Relaxed crystal structures

CuVF6 (P-1), relaxed in r2SCAN:
{"group": "P-1", "cell": {"a": 4.871, "b": 4.974, "c": 5.21, "alpha": 116.44, "beta": 89.98, "gamma": 117.7}, "sites": [["Cu", "1a", 0, 0, 0], ["V", "1f", 0.5, 0, 0.5], ["F", "2i", 0.1276, 0.8804, 0.2609], ["F", "2i", 0.261, 0.8741, 0.7531], ["F", "2i", 0.4125, 0.5623, 0.2767]]}

AgVF6 (R-3), relaxed in r2SCAN:
{"group": "R-3", "cell": {"a": 7.02, "c": 6.9}, "sites": [["V", "3a", 0, 0, 0], ["Ag", "3b", 0, 0, 0.5], ["F", "18f", 0.1549, -0.0783, 0.1521]]}

AgVF6 (Ia-3), relaxed in r2SCAN:
{"group": "Ia-3", "cell": {"a": 9.401}, "sites": [["V", "8a", 0, 0, 0], ["Ag", "8b", 0.25, 0.25, 0.25], ["F", "48e", 0.1133, 0.1398, -0.0613]]}

RbVF6 (R-3), relaxed in r2SCAN:
{"group": "R-3", "cell": {"a": 7.477, "c": 7.48}, "sites": [["V", "3a", 0, 0, 0], ["Rb", "3b", 0, 0, 0.5], ["F", "18f", 0.1569, -0.0593, 0.1391]]}

KAgV2F12 (R-3), relaxed in r2SCAN:
{"group": "R-3", "cell": {"a": 7.253, "c": 13.998}, "sites": [["K", "3a", 0, 0, 0], ["Ag", "3b", 0, 0, 0.5], ["V", "6c", 0, 0, 0.2605], ["F", "18f", -0.1255, 0.1019, 0.337], ["F", "18f", 0.1282, -0.1027, 0.1873]]}

KVF6 (Ia-3), relaxed in r2SCAN:
{"group": "Ia-3", "cell": {"a": 9.922}, "sites": [["V", "8a", 0, 0, 0], ["K", "8b", 0.25, 0.25, 0.25], ["F", "48e", 0.1046, 0.134, -0.0575]]}

Tl2VF7 (Fd-3m), relaxed in r2SCAN:
{"group": "Fd-3m", "origin": 2, "cell": {"a": 11.478}, "sites": [["Tl", "16c", 0, 0, 0], ["V", "8b", 0.375, 0.375, 0.375], ["F", "8a", 0.125, 0.125, 0.125], ["F", "48f", 0.4692, 0.125, 0.125]]}

Rb3KV4F24 (R-3), relaxed in r2SCAN:
{"group": "R-3", "cell": {"a": 14.882, "c": 7.427}, "sites": [["V", "3a", 0, 0, 0], ["V", "9e", 0.5, 0, 0], ["K", "3b", 0, 0, 0.5], ["Rb", "9d", 0.5, 0, 0.5], ["F", "18f", -0.0778, 0.0309, 0.1408], ["F", "18f", 0.4213, 0.0292, 0.1413], ["F", "18f", 0.4669, -0.1116, 0.1342], ["F", "18f", 0.6077, 0.0752, 0.1442]]}
